Relaxed structures: F-43m CdSe(110) on I-42d AgGaSe2(101)

3 cells of CdSe(110) on 2 of AgGaSe2(101), with [001] along [010]; the film is strained by −2.1% and −3.7% in the plane and +2.9% along its normal. The learned potential PET-MAD placed the film on the substrate, for up to three pairs of terminations. DFT then relaxed up to 6 Å on each side of the interface, with the rest of the substrate held and the rest of the film rigid, and the same atoms of each slab alone.

The interface (20 Ag, 33 Cd, 20 Ga and 73 Se atoms), relaxed in r2SCAN+rVV10:
146
Lattice="5.9815 0 0 0 12.4817 0 0 0 64" pbc="T T F"
Se 4.583 3.966 7.288
Se 1.592 10.207 7.288
Se 1.618 1.597 8.108
Se 4.609 7.838 8.108
Ga 5.629 5.726 8.378
Ga 2.638 11.967 8.378
Ga 2.992 3.384 8.963
Ga 0.001 9.625 8.963
Se 1.634 5.357 9.592
Se 4.625 11.598 9.592
Ag 0.161 1.218 10.264
Ag 3.152 7.459 10.264
Se 4.273 2.935 10.983
Se 1.282 9.176 10.983
Ag 0 4.845 11.603
Ag 2.991 11.086 11.603
Se 1.495 0.619 12.458
Se 4.486 6.859 12.458
Ga 2.991 2.449 12.953
Ga 0 8.69 12.953
Se 1.679 4.367 13.609
Se 4.67 10.608 13.609
Ga 0 0.045 14.265
Ga 2.991 6.286 14.265
Se 4.486 1.875 14.76
Se 1.495 8.116 14.76
Ag 0 3.882 15.578
Ag 2.991 10.123 15.578
Se 4.302 5.801 16.234
Se 1.311 12.041 16.234
Ag 2.991 1.478 16.89
Ag 0 7.719 16.89
Se 1.495 3.485 17.708
Se 4.486 9.726 17.708
Ga 2.991 5.315 18.203
Ga 0 11.556 18.203
Se 4.67 0.993 18.859
Se 1.679 7.234 18.859
Ga 0 2.912 19.515
Ga 2.991 9.152 19.515
Se 4.486 4.742 20.01
Se 1.495 10.983 20.01
Ag 2.991 0.508 20.828
Ag 0 6.749 20.828
Se 1.311 2.426 21.484
Se 4.302 8.667 21.484
Ag 2.991 4.345 22.14
Ag 0 10.586 22.14
Se 4.486 0.111 22.958
Se 1.495 6.352 22.958
Ga 0 1.941 23.453
Ga 2.991 8.182 23.453
Se 4.67 3.86 24.109
Se 1.679 10.1 24.109
Ga 0 5.778 24.765
Ga 2.991 12.019 24.765
Se 1.495 1.368 25.26
Se 4.486 7.609 25.26
Ag 2.991 3.374 26.078
Ag 0 9.615 26.078
Se 1.311 5.293 26.734
Se 4.302 11.534 26.734
Ag 2.998 7.202 27.383
Ag 0.138 0.854 27.483
Se 4.607 2.926 28.104
Se 1.425 9.161 28.24
Ga 2.946 10.993 28.641
Ga 0.039 4.77 28.725
Se 1.868 0.512 29.433
Se 4.561 6.601 29.39
Ga 3.239 2.463 30.01
Ga 5.866 8.533 30.027
Se 1.704 4.305 30.449
Se 4.399 10.406 30.453
Ag 5.757 0.084 30.813
Ag 2.856 6.532 31.488
Ag 2.517 9.502 31.945
Se 4.62 2.056 31.957
Se 0.551 7.955 32.215
Ag 0.93 3.042 32.623
Se 3.267 6.63 34.119
Cd 4.11 0.634 34.237
Cd 4.813 8.792 34.194
Se 3.054 10.781 34.189
Se 2.439 2.614 34.61
Cd 4.296 4.374 34.79
Cd 1.712 6.71 36.238
Se 5.793 0.355 36.362
Cd 1.62 10.874 36.386
Se 0.086 8.745 36.494
Se 0.028 4.681 36.674
Cd 1.292 2.41 36.942
Cd 4.569 0.317 38.698
Se 2.876 6.732 38.66
Cd 4.576 8.732 38.681
Se 2.919 10.791 38.695
Se 3.055 2.475 38.825
Cd 4.46 4.701 38.793
Se 5.945 0.419 40.944
Cd 1.547 2.498 40.945
Se 5.945 4.579 40.944
Cd 1.547 6.659 40.945
Se 5.945 8.74 40.944
Cd 1.547 10.819 40.945
Cd 4.537 0.418 43.168
Se 2.954 2.499 43.167
Cd 4.537 4.579 43.168
Se 2.954 6.659 43.167
Cd 4.537 8.739 43.168
Se 2.954 10.82 43.167
Se 5.945 0.419 45.39
Cd 1.547 2.498 45.391
Se 5.945 4.579 45.39
Cd 1.547 6.659 45.391
Se 5.945 8.74 45.39
Cd 1.547 10.819 45.391
Cd 4.537 0.418 47.614
Se 2.954 2.499 47.613
Cd 4.537 4.579 47.614
Se 2.954 6.659 47.613
Cd 4.537 8.739 47.614
Se 2.954 10.82 47.613
Se 5.945 0.419 49.836
Cd 1.547 2.498 49.837
Se 5.945 4.579 49.836
Cd 1.547 6.659 49.837
Se 5.945 8.74 49.836
Cd 1.547 10.819 49.837
Cd 4.485 0.425 51.999
Cd 4.485 4.586 51.999
Cd 4.485 8.746 51.999
Se 2.899 2.507 52.101
Se 2.899 6.667 52.101
Se 2.899 10.828 52.101
Se 5.948 0.435 54.19
Se 5.948 4.596 54.19
Se 5.948 8.756 54.19
Cd 1.555 2.515 54.418
Cd 1.555 6.676 54.418
Cd 1.555 10.836 54.418
Cd 4.066 0.435 55.936
Cd 4.066 4.596 55.936
Cd 4.066 8.756 55.936
Se 2.786 2.515 56.717
Se 2.786 6.676 56.717
Se 2.786 10.836 56.717

The strained slab of F-43m CdSe(110) alone (33 Cd and 33 Se atoms), relaxed in r2SCAN+rVV10:
66
Lattice="5.9815 0 0 0 12.4817 0 0 0 35.84" pbc="T T F"
Se 2.784 2.496 6.593
Se 2.784 6.657 6.593
Se 2.784 10.817 6.593
Cd 4.067 0.417 7.366
Cd 4.068 4.577 7.366
Cd 4.068 8.738 7.366
Cd 1.557 2.494 8.895
Cd 1.557 6.655 8.895
Cd 1.557 10.815 8.895
Se 5.948 0.413 9.116
Se 5.948 4.574 9.115
Se 5.948 8.734 9.115
Se 2.903 2.489 11.21
Se 2.903 6.649 11.21
Se 2.903 10.81 11.21
Cd 4.49 0.408 11.31
Cd 4.49 4.568 11.31
Cd 4.49 8.729 11.31
Se 5.947 0.403 13.475
Cd 1.549 2.483 13.475
Se 5.947 4.564 13.475
Cd 1.549 6.644 13.475
Se 5.947 8.725 13.475
Cd 1.549 10.804 13.475
Cd 4.54 0.403 15.698
Se 2.956 2.484 15.697
Cd 4.54 4.563 15.698
Se 2.956 6.644 15.697
Cd 4.54 8.724 15.698
Se 2.956 10.805 15.697
Se 5.947 0.403 17.92
Cd 1.549 2.483 17.921
Se 5.947 4.564 17.92
Cd 1.549 6.644 17.921
Se 5.947 8.725 17.92
Cd 1.549 10.804 17.921
Cd 4.54 0.403 20.144
Se 2.956 2.484 20.143
Cd 4.54 4.563 20.144
Se 2.956 6.644 20.143
Cd 4.54 8.724 20.144
Se 2.956 10.805 20.143
Se 5.947 0.403 22.366
Cd 1.549 2.483 22.367
Se 5.947 4.564 22.366
Cd 1.549 6.644 22.367
Se 5.947 8.725 22.366
Cd 1.549 10.804 22.367
Cd 4.488 0.41 24.529
Cd 4.488 4.571 24.529
Cd 4.488 8.731 24.529
Se 2.901 2.491 24.631
Se 2.901 6.652 24.631
Se 2.901 10.813 24.631
Se 5.951 0.42 26.72
Se 5.951 4.581 26.72
Se 5.951 8.741 26.72
Cd 1.558 2.5 26.948
Cd 1.558 6.66 26.948
Cd 1.558 10.821 26.948
Cd 4.068 0.42 28.466
Cd 4.068 4.581 28.466
Cd 4.068 8.741 28.466
Se 2.788 2.5 29.247
Se 2.788 6.661 29.247
Se 2.788 10.821 29.247

The interface (20 Ag, 33 Cd, 20 Ga and 73 Se atoms), relaxed in r2SCAN+rVV10:
146
Lattice="5.9815 0 0 0 12.4817 0 0 0 64" pbc="T T F"
Se 3.884 0.16 7.219
Se 0.893 6.401 7.219
Ag 2.8 4.954 7.765
Ag 5.791 11.195 7.765
Ag 5.674 1.465 8.552
Ag 2.684 7.706 8.552
Se 4.622 3.883 9.045
Se 1.631 10.124 9.045
Ga 0.081 5.856 9.38
Ga 3.072 12.097 9.38
Se 1.711 1.488 10.154
Se 4.702 7.729 10.154
Ga 2.996 3.444 10.795
Ga 0.005 9.684 10.795
Se 1.492 5.259 11.279
Se 4.483 11.5 11.279
Ag 0 1.016 12.1
Ag 2.991 7.256 12.1
Se 4.302 2.934 12.757
Se 1.311 9.175 12.757
Ag 0 4.853 13.413
Ag 2.991 11.094 13.413
Se 1.495 0.619 14.23
Se 4.486 6.859 14.23
Ga 2.991 2.449 14.725
Ga 0 8.69 14.725
Se 1.679 4.367 15.382
Se 4.67 10.608 15.382
Ga 0 0.045 16.038
Ga 2.991 6.286 16.038
Se 4.486 1.875 16.533
Se 1.495 8.116 16.533
Ag 0 3.882 17.35
Ag 2.991 10.123 17.35
Se 4.302 5.801 18.006
Se 1.311 12.041 18.006
Ag 2.991 1.478 18.663
Ag 0 7.719 18.663
Se 1.495 3.485 19.48
Se 4.486 9.726 19.48
Ga 2.991 5.315 19.975
Ga 0 11.556 19.975
Se 4.67 0.993 20.631
Se 1.679 7.234 20.631
Ga 0 2.912 21.288
Ga 2.991 9.152 21.288
Se 4.486 4.742 21.782
Se 1.495 10.983 21.782
Ag 2.991 0.508 22.6
Ag 0 6.749 22.6
Se 1.311 2.426 23.256
Se 4.302 8.667 23.256
Ag 2.991 4.345 23.913
Ag 0 10.586 23.913
Se 4.486 0.111 24.73
Se 1.495 6.352 24.73
Ga 0 1.941 25.225
Ga 2.991 8.182 25.225
Se 4.67 3.86 25.881
Se 1.679 10.1 25.881
Ga 0 5.778 26.538
Ga 2.991 12.019 26.538
Se 1.495 1.368 27.032
Se 4.486 7.609 27.032
Ag 3.079 3.32 27.908
Ag 0.075 9.585 27.977
Se 4.372 11.611 28.423
Se 1.218 5.134 28.529
Ag 3.188 6.682 29.14
Ag 0.129 1.022 29.281
Se 1.944 9.04 29.789
Se 4.382 2.879 30.139
Ga 3.066 11.141 30.41
Ga 5.91 4.711 30.539
Ga 5.853 8.729 30.802
Se 1.618 0.315 31.326
Se 4.726 6.728 31.263
Se 5.074 10.747 31.685
Ga 2.854 2.252 31.949
Se 1.398 4.174 32.363
Se 3.949 1.678 34.083
Cd 5.546 3.872 34.334
Se 3.664 5.64 34.354
Se 3.136 9.726 34.375
Cd 4.842 11.637 34.404
Cd 4.743 7.85 35.037
Cd 2.349 1.514 36.274
Se 0.56 12.014 36.404
Se 0.737 3.533 36.634
Cd 2.364 5.574 36.579
Se 0.711 7.683 36.709
Cd 2.108 9.905 36.738
Se 3.559 1.476 38.677
Cd 5.281 11.989 38.75
Cd 5.214 3.506 38.802
Se 3.681 5.629 38.845
Cd 5.198 7.741 38.841
Se 3.686 9.884 38.823
Cd 2.246 1.503 41.011
Se 0.662 3.584 41.01
Cd 2.246 5.664 41.011
Se 0.662 7.745 41.01
Cd 2.246 9.824 41.011
Se 0.662 11.905 41.01
Se 3.653 1.504 43.233
Cd 5.237 3.583 43.233
Se 3.653 5.664 43.233
Cd 5.237 7.744 43.233
Se 3.653 9.825 43.233
Cd 5.237 11.905 43.233
Cd 2.246 1.503 45.456
Se 0.662 3.584 45.456
Cd 2.246 5.664 45.456
Se 0.662 7.745 45.456
Cd 2.246 9.824 45.456
Se 0.662 11.905 45.456
Se 3.653 1.504 47.679
Cd 5.237 3.583 47.679
Se 3.653 5.664 47.679
Cd 5.237 7.744 47.679
Se 3.653 9.825 47.679
Cd 5.237 11.905 47.679
Cd 2.246 1.503 49.902
Se 0.662 3.584 49.902
Cd 2.246 5.664 49.902
Se 0.662 7.745 49.902
Cd 2.246 9.824 49.902
Se 0.662 11.905 49.902
Cd 5.185 3.591 52.065
Cd 5.185 7.751 52.065
Cd 5.185 11.912 52.065
Se 3.598 1.512 52.166
Se 3.598 5.672 52.166
Se 3.598 9.833 52.166
Se 0.666 3.601 54.256
Se 0.666 7.761 54.256
Se 0.666 11.922 54.256
Cd 2.254 1.52 54.484
Cd 2.254 5.681 54.484
Cd 2.254 9.841 54.484
Cd 4.765 3.601 56.001
Cd 4.765 7.761 56.001
Cd 4.765 11.922 56.001
Se 3.485 1.52 56.783
Se 3.485 5.681 56.783
Se 3.485 9.841 56.783
